Relaxed structures from a DFT study of N on Si's site in Si3N4 (P63/m)

They can include metastable forms, forms that only their symmetry keeps from distorting, and reference structures, such as a clean host or a free molecule. Many lattices were held, and may come from another functional. Learned potentials proposed many of the starting structures, and made any amorphous part.

A supercell with the defect (49 N and 35 Si atoms, net moment 1 μB), relaxed in r2SCAN:
84
Lattice="3.8027 -6.5865 -5.8122 3.8027 6.5865 -5.8122 7.6055 0 5.8122" pbc="T T T"
N 6.222 -1.977 -9.475
N 10.027 -0.16 -9.422
N 6.588 2.175 -9.447
Si 5.391 -1.512 -8.027
Si 10.005 -1.148 -7.963
Si 7.399 2.674 -7.995
Si 7.772 -2.735 -6.575
N 6.222 -2 -6.591
N 9.884 -0.256 -6.474
Si 5.191 1.159 -6.542
Si 9.797 1.494 -6.511
N 6.592 2.192 -6.539
N 5.159 -4.629 -5.108
Si 3.578 -3.912 -5.095
N 3.819 -2.198 -5.083
N 11.349 -2.194 -5.082
Si 5.417 -1.553 -5.144
Si 12.959 -1.514 -5.099
N 5.268 0.18 -5.095
N 12.796 0.211 -5.092
N 8.973 1.976 -5.068
Si 7.397 2.689 -5.082
N 4.824 4.437 -5.073
N 7.61 4.406 -5.075
Si 6.235 5.448 -5.07
N 8.456 -2.291 -5.012
Si 9.919 -1.203 -4.992
N 7.629 -2.805 -3.918
N 7.565 -4.232 -3.765
N 6.34 -2.144 -3.734
Si 5.975 -5.027 -3.644
N 10.392 -4.396 -3.64
N 2.419 -0.207 -3.622
N 9.953 -0.211 -3.595
Si 5.206 1.138 -3.647
Si 12.782 1.162 -3.638
Si 9.806 1.516 -3.615
N 3.814 2.178 -3.642
N 6.585 2.192 -3.632
N 11.398 2.198 -3.619
Si 4.007 3.902 -3.644
N 5.179 -4.624 -2.169
Si 11.18 -3.882 -2.18
N 3.868 -2.202 -2.215
N 11.424 -2.178 -2.187
Si 5.502 -1.586 -2.192
Si 2.464 -1.167 -2.182
N 5.289 0.152 -2.217
N 12.834 0.215 -2.186
N 8.982 1.989 -2.162
Si 7.397 2.689 -2.178
N 4.813 4.397 -2.18
N 7.594 4.412 -2.172
Si 9.182 5.104 -2.192
Si 10.005 -1.167 -2.128
N 8.714 -2.181 -2.021
Si 5.199 1.123 -0.76
N 3.794 2.143 -0.779
Si 8.972 -5.419 -0.733
N 7.58 -4.413 -0.732
N 10.39 -4.426 -0.729
Si 7.85 -2.683 -0.718
N 6.246 -1.988 -0.698
N 2.411 -0.222 -0.726
N 10.064 -0.171 -0.689
Si 2.191 1.492 -0.748
Si 9.832 1.535 -0.714
N 6.576 2.179 -0.734
N 11.423 2.22 -0.712
Si 11.621 3.941 -0.719
N 10.021 4.649 -0.737
Si 5.402 -1.506 0.732
Si 10.03 -1.155 0.733
N 5.196 0.23 0.726
N 8.981 1.985 0.731
Si 7.391 2.672 0.721
N 8.634 -2.185 0.773
Si 7.818 -2.667 2.203
N 6.235 -1.944 2.191
Si 5.179 1.232 2.152
Si 9.815 1.514 2.181
N 8.649 -2.172 3.649
N 5.152 0.255 3.598
N 8.962 1.962 3.624

A supercell with the defect (49 N and 35 Si atoms, net moment 1 μB), relaxed in HSE06:
84
Lattice="3.8027 -6.5865 -5.8122 3.8027 6.5865 -5.8122 7.6055 0 5.8122" pbc="T T T"
N 6.222 -1.978 -9.476
N 10.028 -0.158 -9.421
N 6.589 2.175 -9.447
Si 5.39 -1.512 -8.029
Si 10.006 -1.146 -7.961
Si 7.399 2.675 -7.994
Si 7.772 -2.739 -6.578
N 6.224 -2 -6.594
N 9.88 -0.258 -6.47
Si 5.191 1.16 -6.542
Si 9.798 1.494 -6.506
N 6.593 2.192 -6.539
N 5.16 -4.627 -5.106
Si 3.577 -3.911 -5.095
N 3.821 -2.197 -5.082
N 11.345 -2.195 -5.081
Si 5.417 -1.553 -5.147
Si 12.956 -1.515 -5.099
N 5.268 0.18 -5.094
N 12.797 0.21 -5.091
N 8.973 1.978 -5.064
Si 7.397 2.691 -5.081
N 4.826 4.438 -5.071
N 7.612 4.407 -5.076
Si 6.237 5.449 -5.069
N 8.445 -2.302 -5.004
Si 9.915 -1.205 -4.986
N 7.608 -2.817 -3.948
N 7.561 -4.216 -3.768
N 6.351 -2.149 -3.742
Si 5.972 -5.026 -3.641
N 10.394 -4.399 -3.641
N 2.419 -0.206 -3.622
N 9.95 -0.211 -3.592
Si 5.206 1.137 -3.647
Si 12.782 1.163 -3.637
Si 9.806 1.516 -3.612
N 3.815 2.178 -3.64
N 6.585 2.193 -3.633
N 11.398 2.198 -3.615
Si 4.008 3.901 -3.643
N 8.952 -6.329 -2.215
N 5.18 -4.623 -2.166
Si 11.178 -3.878 -2.18
N 3.873 -2.202 -2.218
N 11.425 -2.176 -2.187
Si 5.508 -1.591 -2.193
Si 2.467 -1.167 -2.183
N 5.291 0.149 -2.219
N 12.835 0.216 -2.185
N 8.983 1.991 -2.16
Si 7.397 2.69 -2.179
N 4.814 4.397 -2.179
N 7.594 4.414 -2.172
Si 9.182 5.105 -2.193
Si 9.999 -1.171 -2.123
N 8.716 -2.193 -2.03
Si 5.199 1.12 -0.762
N 3.794 2.14 -0.782
Si 8.972 -5.418 -0.731
N 7.58 -4.414 -0.728
N 10.391 -4.426 -0.729
Si 7.86 -2.683 -0.721
N 6.252 -1.987 -0.7
N 2.411 -0.222 -0.726
N 10.064 -0.169 -0.689
Si 2.19 1.492 -0.748
Si 9.834 1.536 -0.712
N 6.575 2.179 -0.735
N 11.424 2.222 -0.709
Si 11.622 3.942 -0.718
N 10.021 4.65 -0.738
Si 5.405 -1.506 0.73
Si 10.031 -1.153 0.732
N 5.194 0.231 0.726
N 8.982 1.987 0.733
Si 7.39 2.671 0.721
N 8.638 -2.187 0.776
Si 7.82 -2.667 2.204
N 6.236 -1.942 2.191
Si 5.178 1.235 2.151
Si 9.815 1.516 2.183
N 8.961 1.964 3.625
N 8.651 -2.172 3.651

A supercell with the defect (49 N and 35 Si atoms, net moment 1 μB), relaxed in PBEsol:
84
Lattice="3.8027 -6.5865 -5.8122 3.8027 6.5865 -5.8122 7.6055 0 5.8122" pbc="T T T"
N 6.23 -1.99 -9.476
N 10.039 -0.142 -9.419
N 6.576 2.172 -9.446
Si 5.399 -1.526 -8.027
Si 10.017 -1.133 -7.961
Si 7.384 2.678 -7.994
Si 7.793 -2.736 -6.574
N 6.234 -2.01 -6.59
N 9.877 -0.248 -6.467
Si 5.182 1.148 -6.541
Si 9.79 1.504 -6.508
N 6.579 2.191 -6.538
N 5.152 -4.615 -5.107
Si 3.562 -3.91 -5.094
N 3.82 -2.197 -5.082
N 11.342 -2.195 -5.082
Si 5.423 -1.567 -5.141
Si 12.96 -1.531 -5.099
N 5.267 0.168 -5.094
N 12.791 0.196 -5.091
N 8.964 1.989 -5.066
Si 7.381 2.694 -5.081
N 4.839 4.444 -5.071
N 7.613 4.408 -5.075
Si 6.247 5.464 -5.067
N 8.458 -2.297 -4.995
Si 9.916 -1.198 -4.986
N 7.631 -2.809 -3.931
N 7.565 -4.217 -3.773
N 6.359 -2.156 -3.736
Si 5.972 -5.008 -3.643
N 10.38 -4.405 -3.64
N 2.424 -0.193 -3.623
N 9.953 -0.198 -3.592
Si 5.196 1.126 -3.646
Si 12.773 1.149 -3.638
Si 9.8 1.53 -3.614
N 3.813 2.179 -3.641
N 6.57 2.193 -3.632
N 11.398 2.198 -3.618
Si 4.024 3.9 -3.643
N 5.173 -4.611 -2.166
Si 11.16 -3.876 -2.18
N 3.874 -2.201 -2.219
N 11.425 -2.175 -2.186
Si 5.516 -1.605 -2.197
Si 2.478 -1.154 -2.183
N 5.289 0.137 -2.219
N 12.832 0.203 -2.185
N 8.974 2.002 -2.161
Si 7.381 2.692 -2.178
N 4.829 4.402 -2.181
N 7.596 4.414 -2.172
Si 9.189 5.092 -2.193
Si 10.008 -1.16 -2.128
N 8.729 -2.204 -2.043
Si 5.189 1.107 -0.763
N 3.796 2.142 -0.782
Si 8.964 -5.434 -0.732
N 7.579 -4.416 -0.733
N 10.379 -4.433 -0.727
Si 7.87 -2.69 -0.723
N 6.262 -1.997 -0.698
N 2.417 -0.208 -0.726
N 10.067 -0.159 -0.692
Si 2.184 1.509 -0.749
Si 9.827 1.55 -0.714
N 6.561 2.177 -0.734
N 11.424 2.222 -0.71
Si 11.637 3.942 -0.718
N 10.031 4.641 -0.738
Si 5.411 -1.518 0.731
Si 10.038 -1.143 0.732
N 5.187 0.218 0.727
N 8.973 1.998 0.731
Si 7.374 2.671 0.721
N 8.651 -2.188 0.77
Si 7.835 -2.67 2.203
N 6.247 -1.952 2.191
Si 5.162 1.224 2.151
Si 9.808 1.53 2.182
N 8.666 -2.171 3.649
N 5.141 0.243 3.597
N 8.95 1.975 3.624

A supercell with the defect (49 N and 35 Si atoms, net moment 1 μB), relaxed in RPBE:
84
Lattice="3.8027 -6.5865 -5.8122 3.8027 6.5865 -5.8122 7.6055 0 5.8122" pbc="T T T"
N 6.231 -1.985 -9.475
N 10.035 -0.146 -9.42
N 6.578 2.17 -9.447
Si 5.399 -1.523 -8.027
Si 10.015 -1.134 -7.963
Si 7.386 2.676 -7.995
Si 7.79 -2.735 -6.574
N 6.233 -2.006 -6.59
N 9.875 -0.248 -6.471
Si 5.184 1.148 -6.541
Si 9.789 1.502 -6.51
N 6.582 2.188 -6.538
N 5.149 -4.624 -5.108
Si 3.564 -3.912 -5.095
N 3.819 -2.198 -5.082
N 11.345 -2.194 -5.083
Si 5.424 -1.564 -5.141
Si 12.962 -1.528 -5.099
N 5.272 0.17 -5.094
N 12.794 0.198 -5.091
N 8.963 1.984 -5.067
Si 7.383 2.692 -5.082
N 4.834 4.447 -5.071
N 7.612 4.407 -5.076
Si 6.244 5.462 -5.068
N 8.463 -2.288 -5.004
Si 9.917 -1.197 -4.991
N 7.643 -2.8 -3.909
N 7.567 -4.228 -3.77
N 6.35 -2.149 -3.73
Si 5.973 -5.012 -3.644
N 10.383 -4.406 -3.639
N 2.419 -0.196 -3.624
N 9.948 -0.2 -3.594
Si 5.199 1.127 -3.646
Si 12.775 1.151 -3.638
Si 9.799 1.527 -3.615
N 3.813 2.178 -3.642
N 6.574 2.19 -3.632
N 11.397 2.197 -3.618
Si 4.021 3.901 -3.643
N 5.171 -4.617 -2.168
Si 11.164 -3.88 -2.18
N 3.871 -2.2 -2.218
N 11.424 -2.176 -2.188
Si 5.512 -1.599 -2.196
Si 2.473 -1.156 -2.183
N 5.294 0.14 -2.218
N 12.836 0.204 -2.185
N 8.973 1.996 -2.162
Si 7.383 2.691 -2.178
N 4.825 4.404 -2.181
N 7.596 4.413 -2.171
Si 9.189 5.094 -2.192
Si 10.01 -1.158 -2.129
N 8.722 -2.19 -2.036
Si 5.192 1.11 -0.762
N 3.796 2.142 -0.783
Si 8.966 -5.432 -0.732
N 7.578 -4.415 -0.734
N 10.381 -4.435 -0.728
Si 7.864 -2.688 -0.719
N 6.259 -1.993 -0.699
N 2.413 -0.211 -0.727
N 10.065 -0.161 -0.692
Si 2.184 1.505 -0.749
Si 9.826 1.548 -0.714
N 6.565 2.175 -0.734
N 11.423 2.221 -0.71
Si 11.634 3.943 -0.718
N 10.032 4.645 -0.737
Si 5.41 -1.516 0.731
Si 10.036 -1.145 0.732
N 5.194 0.219 0.726
N 8.971 1.992 0.73
Si 7.376 2.671 0.722
N 8.645 -2.184 0.77
Si 7.832 -2.669 2.204
N 6.247 -1.947 2.191
Si 5.165 1.221 2.152
Si 9.808 1.526 2.181
N 8.661 -2.168 3.649
N 5.146 0.243 3.598
N 8.949 1.968 3.623
